Relaxed surfaces of MgZr2N3 (Pnma)

Miller indices refer to the conventional cell with roughly a = 6.4 Å, b = 4.6 Å, c = 9.6 Å. A slab's termination, or an adsorbate's site, needn't be the most stable one. Unless it was free, the lattice is the bulk crystal's, which may come from another functional.

A (010) slab with H added as an adsorbate (1 H, 8 Mg, 24 N and 16 Zr atoms), relaxed in RPBE with the first 24 atoms held:
49
Lattice="6.46 0 0 0 9.6746 0 0 0 21.8482" pbc="T T F"
N 2.377 5.692 6.206
N 5.671 5.665 6.246
N 2.441 8.847 6.246
N 5.607 8.82 6.206
Mg 0.795 0.797 6.315
Zr 4.051 0.848 6.344
N 2.435 2.42 6.27
N 5.665 2.417 6.27
Zr 0.821 3.99 6.344
Mg 4.025 4.04 6.315
Zr 4.037 7.245 6.369
Zr 0.807 7.267 6.369
N 4.053 0.79 8.468
N 0.823 4.047 8.468
Mg 2.462 5.609 8.535
N 4.025 7.248 8.476
N 0.795 7.263 8.476
Mg 5.692 8.903 8.535
N 0.828 0.821 8.571
Zr 2.434 2.442 8.56
Zr 5.664 2.395 8.56
N 4.058 4.017 8.571
Zr 5.622 5.605 8.567
Zr 2.392 8.907 8.567
Mg 0.774 0.779 10.822
Zr 4.075 0.766 10.777
Zr 0.824 4.099 10.788
Mg 4.019 4.083 10.838
N 2.4 5.662 10.78
Zr 4.053 7.207 10.815
Zr 0.788 7.272 10.829
N 5.632 8.849 10.779
N 2.439 2.424 10.867
N 5.672 2.416 10.868
N 5.66 5.657 10.851
N 2.417 8.871 10.884
Zr 2.425 2.449 12.971
Zr 5.652 2.419 12.986
N 0.811 7.279 13.044
Zr 2.421 8.846 13.012
N 4.028 0.834 13.095
N 0.866 0.858 13.132
N 0.799 4.002 13.082
N 4.09 3.98 13.11
Mg 2.437 5.639 13.077
N 4.017 7.27 13.06
Mg 5.672 8.888 13.063
Zr 5.639 5.699 13.277
H 5.672 5.738 15.207

A (010) slab with H added as an adsorbate (1 H, 8 Mg, 24 N and 16 Zr atoms), relaxed in RPBE with the first 24 atoms held:
49
Lattice="6.46 0 0 0 9.6746 0 0 0 21.8482" pbc="T T F"
N 2.377 5.692 6.206
N 5.671 5.665 6.246
N 2.441 8.847 6.246
N 5.607 8.82 6.206
Mg 0.795 0.797 6.315
Zr 4.051 0.848 6.344
N 2.435 2.42 6.27
N 5.665 2.417 6.27
Zr 0.821 3.99 6.344
Mg 4.025 4.04 6.315
Zr 4.037 7.245 6.369
Zr 0.807 7.267 6.369
N 4.053 0.79 8.468
N 0.823 4.047 8.468
Mg 2.462 5.609 8.535
N 4.025 7.248 8.476
N 0.795 7.263 8.476
Mg 5.692 8.903 8.535
N 0.828 0.821 8.571
Zr 2.434 2.442 8.56
Zr 5.664 2.395 8.56
N 4.058 4.017 8.571
Zr 5.622 5.605 8.567
Zr 2.392 8.907 8.567
Zr 0.789 7.267 10.745
Mg 0.776 0.763 10.796
Zr 4.076 0.791 10.759
Zr 0.822 4.054 10.775
Mg 3.983 4.061 10.778
N 2.385 5.672 10.787
Zr 4.026 7.24 10.777
N 5.653 8.842 10.788
N 2.439 2.435 10.861
N 5.673 2.404 10.86
N 5.611 5.604 10.869
N 2.411 8.896 10.87
Zr 5.675 2.375 12.963
Zr 2.415 2.45 12.962
Mg 2.434 5.613 12.997
Zr 5.538 5.58 12.976
Zr 2.509 8.921 12.977
Mg 5.661 8.894 13
N 0.854 0.844 13.132
N 4.031 0.811 13.115
N 0.78 4.018 13.113
N 4.063 3.997 13.124
N 4.025 7.248 13.082
N 0.8 7.263 13.226
H 0.801 7.235 14.26

A (010) slab with O added as an adsorbate (8 Mg, 24 N, 1 O and 16 Zr atoms), relaxed in RPBE with the first 24 atoms held:
49
Lattice="6.46 0 0 0 9.6746 0 0 0 21.8482" pbc="T T F"
N 2.377 5.692 6.206
N 5.671 5.665 6.246
N 2.441 8.847 6.246
N 5.607 8.82 6.206
Mg 0.795 0.797 6.315
Zr 4.051 0.848 6.344
N 2.435 2.42 6.27
N 5.665 2.417 6.27
Zr 0.821 3.99 6.344
Mg 4.025 4.04 6.315
Zr 4.037 7.245 6.369
Zr 0.807 7.267 6.369
N 4.053 0.79 8.468
N 0.823 4.047 8.468
Mg 2.462 5.609 8.535
N 4.025 7.248 8.476
N 0.795 7.263 8.476
Mg 5.692 8.903 8.535
N 0.828 0.821 8.571
Zr 2.434 2.442 8.56
Zr 5.664 2.395 8.56
N 4.058 4.017 8.571
Zr 5.622 5.605 8.567
Zr 2.392 8.907 8.567
Mg 0.777 0.783 10.838
Zr 4.067 0.791 10.773
Zr 0.839 4.085 10.793
N 2.396 5.668 10.792
N 5.678 5.69 10.785
N 5.624 8.84 10.787
N 2.449 2.427 10.878
N 5.682 2.426 10.868
Mg 4.039 4.096 10.868
Zr 4.07 7.206 10.882
Zr 0.782 7.267 10.896
N 2.425 8.859 10.897
Zr 5.655 2.432 12.996
Zr 2.437 2.465 12.996
N 0.848 7.333 13.043
N 3.983 7.314 13.044
N 4.033 0.844 13.099
N 0.867 0.869 13.138
N 0.801 3.989 13.064
N 4.072 3.954 13.131
Mg 2.437 5.64 13.098
Zr 2.42 8.868 13.056
Mg 5.672 8.914 13.083
Zr 5.647 5.697 13.61
O 5.684 5.739 15.393

A (010) slab (8 Mg, 24 N and 16 Zr atoms), relaxed in RPBE with the first 24 atoms held:
48
Lattice="6.46 0 0 0 9.6746 0 0 0 21.8482" pbc="T T F"
N 2.377 5.692 6.206
N 5.671 5.665 6.246
N 2.441 8.847 6.246
N 5.607 8.82 6.206
Mg 0.795 0.797 6.315
Zr 4.051 0.848 6.344
N 2.435 2.42 6.27
N 5.665 2.417 6.27
Zr 0.821 3.99 6.344
Mg 4.025 4.04 6.315
Zr 4.037 7.245 6.369
Zr 0.807 7.267 6.369
N 4.053 0.79 8.468
N 0.823 4.047 8.468
Mg 2.462 5.609 8.535
N 4.025 7.248 8.476
N 0.795 7.263 8.476
Mg 5.692 8.903 8.535
N 0.828 0.821 8.571
Zr 2.434 2.442 8.56
Zr 5.664 2.395 8.56
N 4.058 4.017 8.571
Zr 5.622 5.605 8.567
Zr 2.392 8.907 8.567
Mg 0.768 0.771 10.81
Zr 4.07 0.765 10.779
Zr 0.841 4.072 10.779
Mg 3.999 4.065 10.811
N 2.404 5.656 10.774
Zr 4.027 7.233 10.786
Zr 0.796 7.278 10.786
N 5.634 8.855 10.774
N 2.437 2.426 10.868
N 5.667 2.41 10.868
N 5.638 5.628 10.874
N 2.408 8.883 10.875
Zr 2.425 2.429 12.974
Zr 5.655 2.408 12.975
Mg 2.436 5.632 13.029
Zr 5.64 5.685 13
Zr 2.41 8.827 13
Mg 5.666 8.879 13.029
N 4.02 0.827 13.099
N 0.854 0.853 13.138
N 0.791 4.009 13.099
N 4.084 3.984 13.138
N 0.795 7.257 13.074
N 4.026 7.254 13.074
